Relaxed structures from a DFT study of these cases:
- MoO2Cl2 adsorbed on a full inhibitor layer of butyl(dimethylamino)dimethylsilane (bound by SiMe2(nBu)(NMe2) + H* → SiC6H15* + C2H7N; 2.7 per nm²) on amorphous Al2O3 with 7.2 OH per nm²
- the reaction O-[C6H15Si]* + MoO2Cl2 → O-MoOCl2(O[C6H15Si])* at a full inhibitor layer of butyl(dimethylamino)dimethylsilane (bound by SiMe2(nBu)(NMe2) + H* → SiC6H15* + C2H7N; 2.7 per nm²) on amorphous Al2O3 with 7.2 OH per nm²
- the reaction O-H* + MoO2Cl2 → O-MoO2Cl* + HCl at a full inhibitor layer of butyl(dimethylamino)dimethylsilane (bound by SiMe2(nBu)(NMe2) + H* → SiC6H15* + C2H7N; 2.7 per nm²) on amorphous Al2O3 with 7.2 OH per nm²
- MoO2Cl2 adsorbed on a full inhibitor layer of butyl(dimethylamino)dimethylsilane (bound by SiMe2(nBu)(NMe2) + H* → SiC6H15* + C2H7N; 2.7 per nm²), less one molecule per cell, on amorphous Al2O3 with 7.2 OH per nm²
- the reaction O-H* + MoO2Cl2 → O-MoO2Cl* + HCl at a full inhibitor layer of butyl(dimethylamino)dimethylsilane (bound by SiMe2(nBu)(NMe2) + H* → SiC6H15* + C2H7N; 2.7 per nm²), less one molecule per cell, on amorphous Al2O3 with 7.2 OH per nm²
- the reaction O-[C6H15Si]* + MoO2Cl2 → O-MoOCl2(O[C6H15Si])* at a full inhibitor layer of butyl(dimethylamino)dimethylsilane (bound by SiMe2(nBu)(NMe2) + H* → SiC6H15* + C2H7N; 2.7 per nm²), less one molecule per cell, on amorphous Al2O3 with 7.2 OH per nm²

They can include metastable forms and reference structures, such as a clean host or a free molecule. Learned potentials proposed many of the starting structures, and made any amorphous part.

A slab (Al36C18Cl2H56MoO63Si3), relaxed in r2SCAN+rVV10 with the first 52 atoms held:
179
Lattice="10.3634 0 0 -0.0736 10.699 0 0 0 32.5" pbc="T T F"
H 0.559 4.656 6
H 9.607 0.713 6.199
H 5.632 10.403 6.731
O 0.467 5.129 6.829
O 9.748 10.666 6.761
H 9.216 6.821 7.071
O 5.081 10.394 7.52
H 5.85 3.325 7.611
H 1.074 0.032 7.696
O 8.667 6.339 7.703
O 9.895 2.857 7.856
O 7.309 9.059 7.923
O 7.394 1.112 8.008
O 5.21 2.731 8.013
O 2.407 3.369 8.13
Al 9.449 4.684 8.081
Al 1.776 5.05 8.104
O 2.843 6.349 8.106
Al 8.641 10.293 8.097
O 1.708 0.529 8.281
Al 1.059 2.227 8.485
Al 5.694 1.061 8.626
O 7.882 4.029 8.639
O 9.609 8.793 8.656
Al 8.473 2.212 8.85
Al 5.698 9.097 8.78
Al 8.071 7.672 8.858
O 3.776 9.044 9.201
Al 3.864 3.176 9.336
O 0.419 4.942 9.326
O 9.387 0.712 9.424
Al 3.141 7.388 9.432
O 4.031 1.361 9.509
O 6.329 7.542 9.528
Al 2.936 10.63 9.5
O 5.972 10.427 9.972
Al 6.879 4.149 10.114
O 0.801 2.328 10.245
O 5.134 4.168 10.174
Al 10.305 8.272 10.16
O 1.593 7.613 10.329
O 9.011 7.104 10.36
O 7.605 2.534 10.503
O 2.728 4.054 10.619
Al 0.226 0.58 10.739
O 4.096 6.629 10.674
Al 0.954 4.024 10.781
O 1.936 10.629 10.955
O 7.274 5.504 11.122
Al 5.875 6.843 11.183
O 9.971 9.604 11.252
Al 4.009 4.947 11.604
Al 5.885 10.129 11.644
Al 8.889 5.928 11.696
O 10.053 4.543 11.95
Al 8.017 1.818 12.088
Al 1.996 7.275 12.09
O 9.745 1.326 12.215
O 6.375 8.454 12.179
O 4.386 10.526 12.515
O 6.893 0.555 12.574
O 2.471 5.648 12.562
O 5.236 5.962 12.61
O 0.278 7.441 12.679
Al 2.548 10.388 12.701
O 4.515 3.563 12.769
Al 10.088 9.135 12.897
O 2.741 8.53 13.089
O 7.635 3.121 13.185
O 2.301 1.424 13.327
O 8.618 5.933 13.503
O 0.877 10.221 13.54
Al 0.393 1.199 13.72
Al 3.485 2.589 13.825
Al 6.012 3.324 13.787
Al 9.671 4.364 13.807
Al 7.068 8.518 13.853
O 8.817 8.636 13.973
Al 5.322 0.23 14.06
Al 2.264 5.356 14.308
Al 5.133 6.134 14.312
O 0.291 2.911 14.353
O 5.056 1.909 14.505
O 0.544 5.514 14.522
Al 9.971 7.05 14.455
H 1.239 3.251 14.661
O 2.609 3.736 14.789
O 6.501 7.142 14.754
O 6.597 9.987 14.781
O 9.405 0.906 14.938
O 6.047 4.712 14.912
O 3.501 6.552 14.857
O 3.834 10.005 14.935
Al 2.852 8.31 14.976
Al 7.639 5.632 15.082
O 1.001 8.033 15.222
O 8.659 4.151 15.344
Al 8.019 10.663 15.663
Al 9.159 2.514 15.853
O 8.846 6.76 15.928
H 3.781 10.192 15.885
H 0.896 8.156 16.176
O 7.579 1.596 16.302
H 8.535 7.599 16.319
O 3.04 8.42 16.74
H 2.604 2.112 16.885
O 8.393 9.505 16.881
H 6.97 1.823 17.009
H 6.071 7.386 17.019
H 0.053 5.362 17.141
O 10.113 2.519 17.272
H 3.81 4.153 17.313
H 4.926 6.045 17.255
H 5.19 2.103 17.368
H 1.789 5.491 17.439
H 6.434 4.267 17.642
C 5.337 6.954 17.701
H 5.544 10.124 17.692
H 0.699 10.615 17.694
C 2.554 2.51 17.906
C 0.845 5.12 17.851
Si 3.99 8.206 18.042
C 3.742 3.445 18.146
H 0.979 8.912 18.093
Si 0.854 3.274 18.196
C 5.068 2.705 18.281
Si 8.953 9.595 18.434
C 0.438 9.813 18.391
C 4.805 9.839 18.449
C 6.266 3.621 18.507
H 4.05 10.627 18.515
H 2.623 1.643 18.576
H 5.861 6.665 18.613
H 8.605 7.167 18.568
H 7.188 3.066 18.706
H 0.646 5.683 18.768
H 8.735 1.287 18.948
H 3.585 4.052 19.049
H 4.998 1.982 19.101
H 7.213 0.417 19.247
C 8.3 0.363 19.335
H 2.283 6.916 19.28
C 8.467 7.995 19.277
H 6.094 4.27 19.37
H 5.323 9.801 19.412
H 0.825 10.098 19.373
H 7.388 8.039 19.474
C 3.036 7.658 19.565
H 2.485 8.525 19.942
C 0.436 3.017 20.005
H 9.804 3.401 20.246
H 0.463 1.959 20.277
H 4.439 6.188 20.29
H 8.54 0.308 20.401
H 8.788 5.558 20.441
H 10.281 7.572 20.379
H 1.154 3.549 20.64
C 9.204 7.656 20.573
C 3.923 7.076 20.671
O 2.728 0.418 20.805
H 4.711 7.792 20.941
C 8.707 6.352 21.193
H 9.091 8.467 21.304
H 7.637 6.45 21.414
H 2.375 5.968 21.669
Cl 4.169 3.133 21.802
C 3.163 6.683 21.938
Mo 3.607 0.98 22.119
H 1.828 8.401 22.069
O 5.001 0.051 22.202
H 0.164 5.817 22.236
C 9.465 5.953 22.45
H 3.843 6.151 22.612
C 2.558 7.865 22.682
H 9.089 5.017 22.868
H 3.345 8.568 22.968
H 9.38 6.723 23.221
H 2.049 7.55 23.595
Cl 2.398 0.749 24

A slab (Al36C18Cl2H56MoO63Si3), relaxed in r2SCAN+rVV10 with the first 52 atoms held:
179
Lattice="10.3634 0 0 -0.0736 10.699 0 0 0 32.5" pbc="T T F"
H 0.559 4.656 6
H 9.607 0.713 6.199
H 5.632 10.403 6.731
O 0.467 5.129 6.829
O 9.748 10.666 6.761
H 9.216 6.821 7.071
O 5.081 10.394 7.52
H 5.85 3.325 7.611
H 1.074 0.032 7.696
O 8.667 6.339 7.703
O 9.895 2.857 7.856
O 7.309 9.059 7.923
O 7.394 1.112 8.008
O 5.21 2.731 8.013
O 2.407 3.369 8.13
Al 9.449 4.684 8.081
Al 1.776 5.05 8.104
O 2.843 6.349 8.106
Al 8.641 10.293 8.097
O 1.708 0.529 8.281
Al 1.059 2.227 8.485
Al 5.694 1.061 8.626
O 7.882 4.029 8.639
O 9.609 8.793 8.656
Al 8.473 2.212 8.85
Al 5.698 9.097 8.78
Al 8.071 7.672 8.858
O 3.776 9.044 9.201
Al 3.864 3.176 9.336
O 0.419 4.942 9.326
O 9.387 0.712 9.424
Al 3.141 7.388 9.432
O 4.031 1.361 9.509
O 6.329 7.542 9.528
Al 2.936 10.63 9.5
O 5.972 10.427 9.972
Al 6.879 4.149 10.114
O 0.801 2.328 10.245
O 5.134 4.168 10.174
Al 10.305 8.272 10.16
O 1.593 7.613 10.329
O 9.011 7.104 10.36
O 7.605 2.534 10.503
O 2.728 4.054 10.619
Al 0.226 0.58 10.739
O 4.096 6.629 10.674
Al 0.954 4.024 10.781
O 1.936 10.629 10.955
O 7.274 5.504 11.122
Al 5.875 6.843 11.183
O 9.971 9.604 11.252
Al 4.009 4.947 11.604
Al 5.887 10.128 11.645
Al 8.888 5.929 11.697
O 10.049 4.543 11.947
Al 8.021 1.817 12.087
Al 1.993 7.275 12.089
O 9.747 1.322 12.216
O 6.374 8.452 12.185
O 4.387 10.521 12.519
O 6.896 0.556 12.572
O 2.468 5.649 12.556
O 5.236 5.962 12.612
O 0.273 7.437 12.676
Al 2.545 10.383 12.7
O 4.523 3.558 12.76
Al 10.082 9.133 12.897
O 2.737 8.528 13.09
O 7.646 3.124 13.183
O 2.304 1.417 13.327
O 8.611 5.93 13.506
O 0.874 10.215 13.543
Al 0.393 1.195 13.724
Al 3.49 2.585 13.812
Al 6.018 3.322 13.78
Al 9.661 4.357 13.803
Al 7.064 8.514 13.862
O 8.814 8.629 13.973
Al 5.316 0.224 14.066
O 0.291 2.91 14.341
Al 2.258 5.356 14.3
Al 5.132 6.129 14.314
O 5.06 1.907 14.499
O 0.538 5.506 14.518
Al 9.966 7.042 14.451
H 1.237 3.251 14.646
O 2.614 3.736 14.766
O 6.494 7.141 14.771
O 6.598 9.99 14.785
O 6.049 4.706 14.909
O 3.499 6.547 14.852
O 3.836 9.992 14.946
O 9.409 0.911 14.95
Al 2.85 8.302 14.975
Al 7.638 5.627 15.092
O 1 8.018 15.219
O 8.659 4.149 15.351
Al 8.015 10.675 15.667
Al 9.175 2.521 15.866
O 8.847 6.758 15.931
H 3.783 10.18 15.896
H 0.911 8.082 16.18
O 7.586 1.608 16.315
H 8.539 7.598 16.321
O 3.026 8.39 16.743
H 2.782 2.653 16.838
H 6.901 1.855 16.943
O 8.405 9.519 16.881
H 5.214 3.169 17.091
H 6.053 7.276 17.107
O 10.174 2.54 17.254
H 0.005 5.393 17.294
H 4.885 5.947 17.322
H 1.767 5.466 17.354
H 5.468 10.041 17.665
H 0.648 0.249 17.789
C 5.28 6.868 17.761
H 1.066 9.255 17.848
C 2.61 2.583 17.918
C 0.877 5.13 17.897
Si 3.941 8.141 18.065
H 2.616 1.515 18.172
H 5.216 1.797 18.205
C 5.142 2.891 18.152
Si 0.887 3.281 18.228
C 0.456 10.011 18.342
Si 8.996 9.638 18.42
H 3.65 4.382 18.535
H 8.89 7.2 18.547
C 4.808 9.742 18.488
H 7.271 3.242 18.561
C 3.752 3.295 18.651
H 5.752 6.606 18.71
H 4.102 10.553 18.684
H 0.831 5.706 18.824
H 8.66 1.315 18.914
C 6.283 3.526 18.94
H 6.226 4.614 18.901
C 8.603 8.004 19.239
H 7.205 0.368 19.297
C 8.296 0.375 19.334
H 7.511 7.94 19.326
H 0.878 10.163 19.341
H 1.877 7.94 19.356
H 5.437 9.631 19.375
H 2.813 6.486 19.492
C 2.893 7.577 19.527
H 3.689 3.097 19.727
C 0.418 2.976 20.015
H 6.245 3.229 19.991
H 9.759 3.307 20.221
H 0.481 1.915 20.269
H 8.602 0.348 20.384
H 9.08 5.6 20.377
H -0.032 7.781 20.522
H 4.379 5.353 20.579
C 9.238 7.725 20.601
H 1.085 3.524 20.688
H 5.47 7.602 20.775
C 3.35 8.015 20.928
H 3.484 9.104 20.942
O 4.824 1.137 21.021
C 8.857 6.351 21.144
H 7.771 6.316 21.296
H 8.944 8.495 21.325
C 4.63 7.345 21.43
C 4.521 5.829 21.55
H 2.551 7.803 21.651
O 6.481 9.931 21.82
H 5.424 5.402 21.991
H 3.673 5.548 22.182
Mo 5.801 0.654 22.294
H 0.299 6 22.287
C 9.578 5.994 22.436
H 4.885 7.763 22.409
Cl 7.342 2.242 22.695
H 9.3 5.001 22.794
H 9.349 6.713 23.227
Cl 4.523 0.238 24.095

A slab (Al36C18Cl2H56MoO63Si3), relaxed in r2SCAN+rVV10 with the first 52 atoms held:
179
Lattice="10.3634 0 0 -0.0736 10.699 0 0 0 32.5" pbc="T T F"
H 0.559 4.656 6
H 9.607 0.713 6.199
H 5.632 10.403 6.731
O 0.467 5.129 6.829
O 9.748 10.666 6.761
H 9.216 6.821 7.071
O 5.081 10.394 7.52
H 5.85 3.325 7.611
H 1.074 0.032 7.696
O 8.667 6.339 7.703
O 9.895 2.857 7.856
O 7.309 9.059 7.923
O 7.394 1.112 8.008
O 5.21 2.731 8.013
O 2.407 3.369 8.13
Al 9.449 4.684 8.081
Al 1.776 5.05 8.104
O 2.843 6.349 8.106
Al 8.641 10.293 8.097
O 1.708 0.529 8.281
Al 1.059 2.227 8.485
Al 5.694 1.061 8.626
O 7.882 4.029 8.639
O 9.609 8.793 8.656
Al 8.473 2.212 8.85
Al 5.698 9.097 8.78
Al 8.071 7.672 8.858
O 3.776 9.044 9.201
Al 3.864 3.176 9.336
O 0.419 4.942 9.326
O 9.387 0.712 9.424
Al 3.141 7.388 9.432
O 4.031 1.361 9.509
O 6.329 7.542 9.528
Al 2.936 10.63 9.5
O 5.972 10.427 9.972
Al 6.879 4.149 10.114
O 0.801 2.328 10.245
O 5.134 4.168 10.174
Al 10.305 8.272 10.16
O 1.593 7.613 10.329
O 9.011 7.104 10.36
O 7.605 2.534 10.503
O 2.728 4.054 10.619
Al 0.226 0.58 10.739
O 4.096 6.629 10.674
Al 0.954 4.024 10.781
O 1.936 10.629 10.955
O 7.274 5.504 11.122
Al 5.875 6.843 11.183
O 9.971 9.604 11.252
Al 4.009 4.947 11.604
Al 5.89 10.126 11.644
Al 8.889 5.931 11.699
O 10.049 4.543 11.95
Al 8.021 1.818 12.087
Al 1.989 7.271 12.086
O 9.748 1.324 12.216
O 6.373 8.451 12.189
O 4.387 10.524 12.509
O 6.893 0.56 12.572
O 2.469 5.648 12.559
O 5.235 5.966 12.617
O 0.267 7.431 12.673
Al 2.547 10.386 12.698
O 4.525 3.56 12.758
Al 10.082 9.129 12.898
O 2.733 8.528 13.081
O 7.65 3.126 13.186
O 2.304 1.419 13.327
O 8.606 5.925 13.509
O 0.875 10.214 13.54
Al 0.394 1.193 13.722
Al 3.491 2.587 13.811
Al 6.019 3.323 13.779
Al 9.655 4.35 13.805
Al 7.061 8.51 13.868
O 8.812 8.625 13.973
Al 5.319 0.228 14.055
O 0.29 2.905 14.349
Al 2.256 5.359 14.303
Al 5.129 6.131 14.321
O 5.061 1.909 14.496
O 0.535 5.503 14.52
Al 9.962 7.037 14.453
H 1.235 3.249 14.649
O 2.617 3.739 14.768
O 6.49 7.141 14.79
O 6.593 9.989 14.782
O 9.407 0.902 14.944
O 6.047 4.706 14.911
O 3.493 6.558 14.854
O 3.829 10.006 14.921
Al 2.842 8.313 14.961
Al 7.638 5.621 15.094
O 0.992 8.023 15.207
O 8.657 4.14 15.356
Al 8.014 10.666 15.663
Al 9.173 2.508 15.864
O 8.848 6.748 15.936
H 3.767 10.189 15.872
H 0.889 8.151 16.16
O 7.587 1.597 16.315
H 8.532 7.588 16.323
O 3.012 8.453 16.724
H 2.821 2.586 16.797
H 6.9 1.843 16.94
O 8.392 9.499 16.87
H 5.798 6.949 17.093
H 5.214 3.278 17.151
O 10.161 2.496 17.259
H 0.172 5.349 17.339
H 1.937 5.311 17.406
H 4.508 5.769 17.42
H 0.62 0.155 17.721
H 5.661 9.807 17.72
C 5.016 6.658 17.801
C 2.622 2.404 17.86
C 1.025 5.01 17.933
H 1.047 9.171 17.913
H 2.593 1.317 18.007
H 5.278 1.71 17.959
C 5.152 2.789 18.131
Si 3.863 8.111 18.064
Si 0.932 3.155 18.22
C 0.427 9.96 18.34
Si 8.976 9.566 18.416
H 9.134 7.128 18.532
C 4.932 9.581 18.506
H 7.243 3.277 18.598
C 3.751 3.014 18.696
H 5.509 6.39 18.738
H 4.315 10.465 18.688
H 3.608 4.097 18.8
H 1.009 5.547 18.884
H 8.602 1.207 19.017
H 7.546 7.688 19.001
C 6.249 3.308 19.057
C 8.618 7.879 19.146
H 1.776 7.42 19.194
H 6.053 4.345 19.334
H 0.836 10.186 19.328
H 7.161 0.23 19.358
C 8.251 0.244 19.396
H 5.496 9.381 19.421
C 2.745 7.789 19.543
H 3.706 2.615 19.715
H 6.3 2.72 19.977
C 0.495 2.86 20.016
H 2.542 8.76 20.007
H 3.514 5.853 20.112
H 0.501 1.797 20.267
H 9.865 3.254 20.25
H 8.55 0.182 20.447
H 9.139 5.513 20.488
C 3.31 6.82 20.584
C 8.976 7.65 20.614
H 1.212 3.368 20.669
H 10.051 7.806 20.771
H 7.53 6.087 20.873
H 4.281 7.186 20.95
O 2.763 0.471 21.004
C 8.593 6.25 21.089
H 8.469 8.39 21.247
H 1.418 6.235 21.411
C 2.386 6.595 21.781
H 1.719 8.65 22.075
Cl 5.536 10.435 22.333
Mo 3.641 0.822 22.392
H 2.792 5.793 22.405
Cl 3.948 3.041 22.566
C 8.854 6.011 22.57
C 2.183 7.837 22.638
H 9.914 6.126 22.808
H 8.552 5.005 22.872
H 3.144 8.197 23.02
H 8.3 6.725 23.185
H 1.545 7.635 23.5
O 2.729 0.295 23.694

A slab (Al36C18H56O61Si3), relaxed in r2SCAN+rVV10 with the first 52 atoms held:
174
Lattice="10.3634 0 0 -0.0736 10.699 0 0 0 30" pbc="T T F"
H 0.559 4.656 6
H 9.607 0.713 6.199
H 5.632 10.403 6.731
O 0.467 5.129 6.829
O 9.748 10.666 6.761
H 9.216 6.821 7.071
O 5.081 10.394 7.52
H 5.85 3.325 7.611
H 1.074 0.032 7.696
O 8.667 6.339 7.703
O 9.895 2.857 7.856
O 7.309 9.059 7.923
O 7.394 1.112 8.008
O 5.21 2.731 8.013
O 2.407 3.369 8.13
Al 9.449 4.684 8.081
Al 1.776 5.05 8.104
O 2.843 6.349 8.106
Al 8.641 10.293 8.097
O 1.708 0.529 8.281
Al 1.059 2.227 8.485
Al 5.694 1.061 8.626
O 7.882 4.029 8.639
O 9.609 8.793 8.656
Al 8.473 2.212 8.85
Al 5.698 9.097 8.78
Al 8.071 7.672 8.858
O 3.776 9.044 9.201
Al 3.864 3.176 9.336
O 0.419 4.942 9.326
O 9.387 0.712 9.424
Al 3.141 7.388 9.432
O 4.031 1.361 9.509
O 6.329 7.542 9.528
Al 2.936 10.63 9.5
O 5.972 10.427 9.972
Al 6.879 4.149 10.114
O 0.801 2.328 10.245
O 5.134 4.168 10.174
Al 10.305 8.272 10.16
O 1.593 7.613 10.329
O 9.011 7.104 10.36
O 7.605 2.534 10.503
O 2.728 4.054 10.619
Al 0.226 0.58 10.739
O 4.096 6.629 10.674
Al 0.954 4.024 10.781
O 1.936 10.629 10.955
O 7.274 5.504 11.122
Al 5.875 6.843 11.183
O 9.971 9.604 11.252
Al 4.009 4.947 11.604
Al 5.885 10.128 11.643
Al 8.889 5.928 11.696
O 10.053 4.543 11.95
Al 8.016 1.819 12.089
Al 1.996 7.273 12.09
O 9.744 1.326 12.213
O 6.374 8.454 12.18
O 4.386 10.527 12.512
O 6.89 0.556 12.575
O 2.471 5.647 12.563
O 5.237 5.962 12.61
O 0.277 7.439 12.678
Al 2.548 10.388 12.7
O 4.513 3.565 12.771
Al 10.088 9.135 12.897
O 2.739 8.53 13.086
O 7.635 3.122 13.185
O 2.302 1.425 13.327
O 8.618 5.932 13.503
O 0.877 10.221 13.54
Al 0.393 1.2 13.718
Al 3.485 2.59 13.827
Al 6.012 3.326 13.787
Al 9.671 4.364 13.807
Al 7.067 8.519 13.854
O 8.817 8.635 13.971
Al 5.324 0.232 14.056
Al 2.264 5.355 14.31
Al 5.132 6.135 14.313
O 0.292 2.911 14.351
O 5.057 1.91 14.505
O 0.544 5.513 14.524
Al 9.97 7.048 14.453
H 1.24 3.251 14.662
O 2.611 3.735 14.795
O 6.5 7.143 14.757
O 6.596 9.988 14.783
O 9.402 0.908 14.935
O 6.047 4.713 14.913
O 3.5 6.554 14.857
O 3.833 10.007 14.929
Al 2.849 8.312 14.971
Al 7.639 5.631 15.083
O 0.998 8.032 15.218
O 8.66 4.151 15.345
Al 8.018 10.667 15.662
Al 9.162 2.515 15.854
O 8.846 6.76 15.927
H 3.775 10.199 15.877
H 0.896 8.151 16.172
O 7.581 1.599 16.308
H 8.537 7.6 16.317
O 3.029 8.427 16.734
O 8.404 9.508 16.876
H 6.968 1.829 17.01
H 2.634 2.104 16.957
H 6.06 7.37 17.031
H 0.032 5.363 17.186
O 10.129 2.509 17.263
H 4.897 6.044 17.255
H 5.178 2.099 17.448
H 3.795 4.173 17.429
H 1.778 5.473 17.427
H 6.41 4.269 17.663
C 5.315 6.948 17.706
H 5.557 10.107 17.657
H 0.683 10.68 17.749
C 0.844 5.11 17.87
C 2.555 2.504 17.977
Si 3.981 8.216 18.035
H 1.002 8.97 18.085
Si 0.844 3.265 18.217
C 3.735 3.441 18.243
C 5.069 2.709 18.357
Si 8.953 9.597 18.432
C 0.436 9.845 18.412
C 4.816 9.844 18.42
C 6.266 3.635 18.542
H 8.62 7.168 18.539
H 4.077 10.648 18.476
H 2.613 1.637 18.65
H 5.826 6.65 18.622
H 7.195 3.086 18.725
H 0.682 5.671 18.795
H 8.722 1.283 18.943
H 7.201 0.412 19.234
H 5.019 1.999 19.189
H 3.573 4.021 19.162
C 8.286 0.359 19.33
H 2.227 6.994 19.256
C 8.47 7.987 19.255
H 6.114 4.295 19.4
H 7.388 8.024 19.434
H 5.337 9.812 19.38
H 0.802 10.101 19.412
C 3.01 7.697 19.556
H 2.49 8.579 19.943
C 0.381 3.009 20.012
H 9.746 3.396 20.232
H 0.396 1.952 20.286
H 4.381 6.19 20.266
H 8.522 0.31 20.398
H 8.749 5.54 20.407
H 10.263 7.536 20.376
C 9.185 7.631 20.558
H 1.086 3.532 20.667
C 3.858 7.066 20.664
H 4.641 7.766 20.984
C 8.663 6.33 21.162
H 9.074 8.439 21.293
H 7.591 6.439 21.363
H 2.294 5.905 21.562
C 3.053 6.627 21.888
H 1.646 8.284 22.015
H 0.09 5.755 22.236
C 9.391 5.915 22.431
H 3.714 6.087 22.574
C 2.385 7.773 22.635
H 8.987 4.989 22.844
H 3.125 8.513 22.951
H 9.312 6.688 23.2
H 1.868 7.416 23.527

A slab (Al36C18H56O61Si3), relaxed in r2SCAN+rVV10 with the first 52 atoms held:
174
Lattice="10.3634 0 0 -0.0736 10.699 0 0 0 30" pbc="T T F"
H 0.559 4.656 6
H 9.607 0.713 6.199
H 5.632 10.403 6.731
O 0.467 5.129 6.829
O 9.748 10.666 6.761
H 9.216 6.821 7.071
O 5.081 10.394 7.52
H 5.85 3.325 7.611
H 1.074 0.032 7.696
O 8.667 6.339 7.703
O 9.895 2.857 7.856
O 7.309 9.059 7.923
O 7.394 1.112 8.008
O 5.21 2.731 8.013
O 2.407 3.369 8.13
Al 9.449 4.684 8.081
Al 1.776 5.05 8.104
O 2.843 6.349 8.106
Al 8.641 10.293 8.097
O 1.708 0.529 8.281
Al 1.059 2.227 8.485
Al 5.694 1.061 8.626
O 7.882 4.029 8.639
O 9.609 8.793 8.656
Al 8.473 2.212 8.85
Al 5.698 9.097 8.78
Al 8.071 7.672 8.858
O 3.776 9.044 9.201
Al 3.864 3.176 9.336
O 0.419 4.942 9.326
O 9.387 0.712 9.424
Al 3.141 7.388 9.432
O 4.031 1.361 9.509
O 6.329 7.542 9.528
Al 2.936 10.63 9.5
O 5.972 10.427 9.972
Al 6.879 4.149 10.114
O 0.801 2.328 10.245
O 5.134 4.168 10.174
Al 10.305 8.272 10.16
O 1.593 7.613 10.329
O 9.011 7.104 10.36
O 7.605 2.534 10.503
O 2.728 4.054 10.619
Al 0.226 0.58 10.739
O 4.096 6.629 10.674
Al 0.954 4.024 10.781
O 1.936 10.629 10.955
O 7.274 5.504 11.122
Al 5.875 6.843 11.183
O 9.971 9.604 11.252
Al 4.009 4.947 11.604
Al 5.876 10.127 11.644
Al 8.891 5.923 11.703
O 10.064 4.549 11.954
Al 8.008 1.816 12.093
Al 1.997 7.286 12.085
O 9.728 1.308 12.208
O 6.368 8.458 12.189
O 4.378 10.534 12.518
O 6.87 0.558 12.584
O 2.471 5.654 12.553
O 5.237 5.965 12.61
O 0.288 7.448 12.681
Al 2.539 10.388 12.699
O 4.503 3.59 12.797
Al 10.089 9.146 12.901
O 2.75 8.528 13.092
O 7.617 3.12 13.181
O 2.296 1.43 13.305
O 8.627 5.929 13.509
O 0.883 10.232 13.537
Al 0.366 1.217 13.729
Al 3.503 2.547 13.78
Al 6.018 3.332 13.807
Al 9.693 4.343 13.829
Al 7.075 8.526 13.865
O 8.822 8.622 13.965
Al 5.341 0.228 14.055
Al 2.251 5.4 14.285
Al 5.149 6.143 14.311
O 0.221 2.887 14.369
Al 9.965 7.052 14.448
O 5.049 1.909 14.503
O 0.551 5.52 14.538
H 1.59 3.337 14.775
O 2.562 3.715 14.755
O 6.507 7.149 14.769
O 6.604 9.993 14.798
O 6.043 4.719 14.924
O 3.509 6.534 14.855
O 3.848 9.998 14.944
O 9.415 0.843 14.957
Al 2.858 8.314 14.976
Al 7.653 5.631 15.098
O 1.012 8.026 15.217
O 8.656 4.165 15.365
Al 8.01 10.682 15.706
Al 9.252 2.52 15.798
O 8.856 6.774 15.933
H 3.811 10.184 15.894
H 0.924 8.078 16.179
O 7.613 1.638 16.299
H 8.543 7.614 16.321
O 3.047 8.379 16.739
H 2.862 2.747 16.877
O 8.368 9.51 16.916
H 6.976 1.916 16.963
H 6.056 7.228 17.087
O 10.194 2.513 17.239
H 5.221 3.393 17.267
H 0.043 5.377 17.301
H 4.852 5.931 17.293
H 1.805 5.433 17.392
C 5.279 6.832 17.745
H 5.475 10.042 17.673
H 0.634 0.197 17.8
C 2.626 2.563 17.932
C 0.902 5.099 17.915
H 1.041 9.199 17.873
H 2.611 1.473 18.056
H 5.26 1.841 18.101
Si 3.958 8.123 18.062
Si 0.891 3.244 18.228
C 5.143 2.922 18.256
C 0.438 9.966 18.362
H 8.926 7.154 18.532
Si 8.976 9.597 18.45
C 4.795 9.746 18.48
H 4.055 10.54 18.621
H 7.24 3.353 18.724
H 5.753 6.531 18.681
C 3.734 3.174 18.798
H 0.848 5.668 18.847
H 3.597 4.261 18.884
H 8.628 1.256 18.991
C 6.245 3.439 19.174
C 8.607 7.938 19.232
H 7.516 7.844 19.296
H 7.182 0.3 19.36
C 8.272 0.306 19.399
H 6.088 4.494 19.41
H 1.899 7.871 19.379
H 5.391 9.687 19.393
H 0.865 10.121 19.358
H 2.906 6.456 19.529
C 2.932 7.553 19.536
H 3.666 2.784 19.821
C 0.424 2.923 20.011
H 6.265 2.886 20.116
H 9.761 3.239 20.22
H 0.497 1.861 20.258
H 9.112 5.528 20.348
H 8.569 0.275 20.452
H -0.044 7.733 20.538
H 5.529 7.733 20.606
C 9.226 7.652 20.6
H 1.082 3.472 20.691
C 3.412 8.029 20.915
H 3.47 9.124 20.934
C 8.867 6.264 21.122
H 7.78 6.205 21.261
H 4.705 6.356 21.301
C 4.761 7.451 21.333
H 8.91 8.407 21.331
H 2.671 7.756 21.677
H 0.302 5.923 22.277
C 9.581 5.907 22.417
C 5.196 7.909 22.718
H 9.308 4.91 22.767
H 5.29 8.998 22.755
H 6.161 7.483 22.998
H 9.341 6.619 23.21
H 4.467 7.615 23.476
